Relaxed surfaces of Ba3Au8Pt7 (Cmmm)

Miller indices refer to the conventional cell with roughly a = 9.8 Å, b = 17.0 Å, c = 4.5 Å. A slab's termination, or an adsorbate's site, needn't be the most stable one. Unless it was free, the lattice is the bulk crystal's, which may come from another functional.

A (010) slab (32 Au, 12 Ba and 28 Pt atoms), relaxed in r2SCAN:
72
Lattice="8.965 0 0 0 9.7722 0 0 0 32.8254" pbc="T T F"
Au 2.241 2.434 8.121
Au 6.724 7.338 8.121
Au 4.567 1.534 9.303
Au 8.88 1.534 9.303
Au 0.085 8.238 9.303
Au 4.398 8.238 9.303
Ba 0 4.886 9.395
Ba 4.482 4.886 9.395
Pt 2.241 0.017 9.541
Pt 6.724 9.756 9.541
Pt 6.724 2.433 10.757
Pt 2.241 2.481 10.809
Pt 2.241 7.339 10.757
Pt 6.724 7.291 10.809
Ba 0 0 12.133
Ba 4.482 0 12.133
Pt 2.241 4.904 12.121
Pt 6.724 4.868 12.121
Au 4.494 3.251 12.163
Au 8.954 3.251 12.163
Au 0.011 6.521 12.163
Au 4.471 6.521 12.163
Pt 2.241 2.435 13.544
Pt 6.724 7.337 13.544
Pt 6.724 2.461 13.59
Pt 2.241 7.311 13.59
Pt 2.241 0 14.945
Pt 6.724 0 14.945
Au 0 1.583 14.92
Au 4.482 1.583 14.92
Au 0 8.189 14.92
Au 4.483 8.189 14.92
Ba 0 4.886 14.976
Ba 4.482 4.886 14.976
Au 6.724 2.427 16.433
Au 2.241 2.459 16.392
Au 2.241 7.345 16.433
Au 6.724 7.313 16.392
Ba 0 0 17.85
Ba 4.482 0 17.85
Au 0 3.303 17.906
Au 4.483 3.303 17.906
Pt 2.241 4.886 17.88
Pt 6.724 4.886 17.88
Au 0 6.469 17.906
Au 4.482 6.469 17.906
Pt 2.241 2.425 19.236
Pt 6.724 7.348 19.236
Pt 6.724 2.451 19.281
Pt 2.241 7.322 19.281
Pt 2.241 0.018 20.705
Au 0.011 1.635 20.663
Au 4.471 1.635 20.663
Ba 0 4.886 20.692
Ba 4.482 4.886 20.692
Au 4.494 8.138 20.663
Au 8.954 8.138 20.663
Pt 6.724 9.754 20.705
Pt 6.724 2.405 22.017
Pt 2.241 7.367 22.017
Pt 2.241 2.453 22.068
Pt 6.724 7.319 22.068
Pt 2.241 4.903 23.284
Pt 6.724 4.869 23.284
Ba 0 0 23.431
Ba 4.482 0 23.431
Au 0.085 3.352 23.522
Au 4.398 3.352 23.522
Au 4.567 6.42 23.522
Au 8.88 6.42 23.522
Au 6.724 2.452 24.704
Au 2.241 7.32 24.704

A (010) slab (16 Au, 6 Ba and 14 Pt atoms), relaxed in r2SCAN with the first 18 atoms held:
36
Lattice="4.4825 0 0 0 9.7722 0 0 0 31.3875" pbc="T T F"
Pt 2.241 2.435 12.12
Pt 2.241 7.337 12.12
Ba 0 0 13.537
Au 0 3.298 13.485
Pt 2.241 4.886 13.503
Au 0 6.474 13.485
Au 2.241 2.443 14.975
Au 2.241 7.329 14.975
Pt 2.241 0 16.447
Ba 0 4.886 16.413
Au 0 1.588 16.464
Au 0 8.184 16.464
Pt 2.241 2.451 17.83
Pt 2.241 7.321 17.83
Ba 0 0 19.231
Au 0 3.262 19.231
Pt 2.241 4.886 19.231
Au 0 6.511 19.231
Ba 0 0 8.023
Au 0 3.361 7.961
Au 0 6.411 7.961
Pt 2.241 4.886 8.118
Pt 2.241 2.422 9.283
Pt 2.241 7.35 9.283
Pt 2.241 0 10.642
Au 0 1.653 10.72
Ba 0 4.886 10.713
Au 0 8.119 10.72
Pt 2.241 2.442 20.57
Pt 2.241 7.331 20.57
Pt 2.241 0 21.874
Au 0 1.496 22.123
Ba 0 4.886 22.054
Au 0 8.276 22.123
Au 2.241 2.524 23.301
Au 2.241 7.248 23.301

A (110) slab (32 Au, 12 Ba and 28 Pt atoms), relaxed in r2SCAN:
72
Lattice="8.965 0 0 0 9.8153 0 0 0 32.7507" pbc="T T F"
Au 2.241 7.358 8.105
Pt 2.241 2.361 8.237
Au 4.567 3.327 9.244
Au 8.881 3.327 9.244
Ba 0.08 0.01 9.289
Ba 4.403 0.01 9.289
Au 4.558 6.413 9.287
Au 8.889 6.413 9.287
Pt 2.241 4.843 9.47
Pt 6.724 4.866 9.571
Pt 6.724 2.407 10.697
Pt 6.724 7.32 10.705
Pt 2.241 2.408 10.824
Pt 2.241 7.248 10.808
Au 4.501 1.665 12.143
Au 8.946 1.665 12.143
Ba 4.509 4.87 12.124
Ba 8.938 4.87 12.124
Au 4.497 8.061 12.115
Au 8.95 8.061 12.115
Au 2.241 9.756 12.12
Au 6.724 9.768 12.076
Pt 6.724 2.434 13.544
Pt 2.241 2.475 13.533
Pt 2.241 7.269 13.554
Pt 6.724 7.303 13.574
Au 4.485 3.261 14.895
Au 8.962 3.261 14.895
Pt 2.241 4.872 14.953
Pt 6.724 4.872 14.976
Au 4.486 6.487 14.964
Au 8.961 6.487 14.964
Ba 4.494 9.739 14.963
Ba 8.954 9.739 14.963
Au 2.241 2.394 16.375
Au 6.724 2.385 16.376
Pt 2.241 7.305 16.358
Pt 6.724 7.289 16.393
Ba 0.011 4.855 17.787
Ba 4.471 4.855 17.787
Au 0.004 8.107 17.787
Au 4.479 8.107 17.787
Pt 2.241 9.722 17.775
Pt 6.724 9.722 17.798
Au 0.003 1.517 17.855
Au 4.48 1.517 17.855
Pt 2.241 2.344 19.206
Pt 6.724 2.304 19.217
Pt 2.241 7.291 19.177
Pt 6.724 7.325 19.196
Au 0.019 3.113 20.608
Au 4.464 3.113 20.608
Au 6.724 4.838 20.631
Au 0.015 6.533 20.636
Au 4.468 6.533 20.636
Ba 0.027 9.724 20.627
Ba 4.456 9.724 20.627
Au 2.241 4.826 20.674
Pt 6.724 2.37 21.927
Pt 6.724 7.346 21.943
Pt 2.241 7.274 22.045
Pt 2.241 2.371 22.053
Pt 2.241 9.728 23.18
Pt 6.724 9.751 23.28
Au 0.084 1.451 23.507
Au 4.398 1.451 23.507
Ba 4.562 4.769 23.461
Ba 8.885 4.769 23.461
Au 0.076 8.181 23.464
Au 4.407 8.181 23.464
Pt 6.724 2.417 24.514
Au 6.724 7.236 24.646

A (331) slab (40 Au, 15 Ba and 35 Pt atoms), relaxed in r2SCAN with the first 21 atoms held:
90
Lattice="9.8153 0 0 4.8647 15.8955 0 0 0 27.7485" pbc="T T F"
Au 9.858 4.961 12.68
Pt 4.955 10.259 12.682
Pt 9.811 15.559 12.678
Au 6.56 1.596 13.816
Au 3.327 1.557 13.878
Ba 9.889 1.554 13.883
Pt 2.515 4.2 13.888
Pt 7.366 4.222 13.853
Ba 4.951 6.858 13.875
Au 8.141 6.858 13.875
Au 11.576 6.857 13.875
Pt 7.386 9.515 13.862
Pt 12.351 9.493 13.897
Au 13.157 12.119 13.934
Au 6.574 12.158 13.872
Ba 9.827 12.161 13.867
Pt 7.383 14.805 13.875
Au 12.291 14.805 13.875
Pt 4.946 3.456 15.068
Au 9.858 8.754 15.07
Pt 4.955 14.051 15.072
Au 4.899 13.098 8.327
Pt 4.928 2.478 8.441
Ba 9.79 15.183 8.78
Au 6.54 4.543 9.021
Ba 9.789 4.647 9.011
Au 11.306 9.786 8.958
Ba 4.916 9.889 9.011
Au 3.287 4.534 9.059
Au 2.443 7.24 9.141
Au 8.238 9.709 9.078
Au 6.64 15.079 9.098
Au 12.968 15.086 9.07
Pt 2.571 1.81 9.236
Pt 7.29 1.821 9.234
Pt 7.387 7.142 9.232
Pt 7.33 12.385 9.222
Pt 12.26 12.405 9.175
Au 9.845 1.151 10.196
Pt 9.787 11.724 10.19
Pt 4.943 6.419 10.326
Au 11.312 13.724 11.348
Pt 2.544 0.402 11.522
Pt 7.355 0.402 11.499
Au 1.682 3.071 11.473
Ba 4.929 3.13 11.522
Au 8.192 3.058 11.486
Pt 2.544 5.685 11.509
Pt 7.395 5.698 11.503
Au 6.538 8.387 11.479
Ba 9.841 8.404 11.511
Pt 7.401 10.999 11.517
Au 12.25 10.992 11.504
Ba 4.919 13.71 11.546
Au 8.253 13.674 11.458
Au 3.382 8.328 11.552
Ba 4.986 0.024 16.218
Pt 2.487 2.717 16.218
Au 7.481 2.73 16.224
Au 6.507 5.381 16.215
Pt 2.502 8.014 16.247
Pt 7.358 8.028 16.244
Ba 4.971 10.579 16.22
Pt 7.369 13.312 16.232
Au 1.661 0.03 16.278
Au 3.377 5.318 16.292
Ba 9.874 5.335 16.252
Au 8.223 10.649 16.28
Au 11.517 10.66 16.268
Pt 12.349 13.31 16.253
Au 13.257 15.877 16.381
Pt 4.953 7.302 17.428
Pt 9.922 2.034 17.47
Au 9.869 12.592 17.568
Pt 2.535 1.305 18.504
Pt 7.489 1.283 18.545
Pt 2.513 6.578 18.521
Pt 7.343 11.925 18.52
Pt 12.41 11.912 18.52
Au 7.433 6.468 18.618
Au 8.211 14.626 18.639
Ba 4.987 3.571 18.652
Au 1.686 3.998 18.67
Ba 9.92 9.066 18.735
Au 3.349 9.183 18.718
Au 6.611 9.188 18.683
Au 11.534 14.613 18.659
Au 8.382 3.917 18.795
Ba 4.98 14.38 18.893
Pt 4.972 11.241 19.293

A (130) slab (24 Au, 9 Ba and 21 Pt atoms), relaxed in r2SCAN with the first 18 atoms held:
54
Lattice="4.4825 0 0 0 16.9509 0 0 0 28.9469" pbc="T T F"
Au 0 14.138 12.808
Au 0 2.771 12.851
Au 0 8.417 12.93
Pt 2.241 15.503 13.621
Pt 2.241 1.366 13.655
Pt 2.241 4.176 13.666
Pt 2.241 6.985 13.678
Pt 2.241 9.799 13.712
Au 2.241 12.651 13.666
Au 0 16.885 14.403
Au 0 5.58 14.482
Au 0 11.164 14.525
Ba 0 2.76 16.104
Pt 2.241 5.578 16.101
Ba 0 8.401 16.12
Pt 2.241 11.224 16.139
Ba 0 14.041 16.137
Au 2.241 16.876 16.12
Au 0 5.73 8.084
Au 0 11.317 8.1
Au 0 16.888 8.106
Au 2.241 4.263 8.834
Pt 2.241 7.076 8.823
Pt 2.241 1.274 8.933
Pt 2.241 9.952 8.883
Pt 2.241 12.656 8.928
Pt 2.241 15.528 8.948
Au 0 8.5 9.059
Au 0 14.087 9.226
Au 0 2.726 9.382
Pt 2.241 2.736 11.25
Ba 0 5.613 11.209
Au 2.241 8.424 11.215
Ba 0 11.251 11.207
Pt 2.241 14.064 11.244
Ba 0 16.907 11.194
Au 0 5.651 17.736
Au 0 11.198 17.782
Au 0 16.875 17.905
Au 2.241 4.116 18.498
Pt 2.241 12.624 18.533
Pt 2.241 15.423 18.533
Pt 2.241 1.297 18.608
Pt 2.241 6.971 18.582
Pt 2.241 9.81 18.594
Au 0 8.372 19.362
Au 0 14.039 19.385
Au 0 2.571 19.508
Pt 2.241 2.831 20.949
Pt 2.241 14.038 20.91
Ba 0 5.457 21.006
Au 2.241 8.371 21.047
Ba 0 11.293 20.984
Ba 0 16.716 21.11
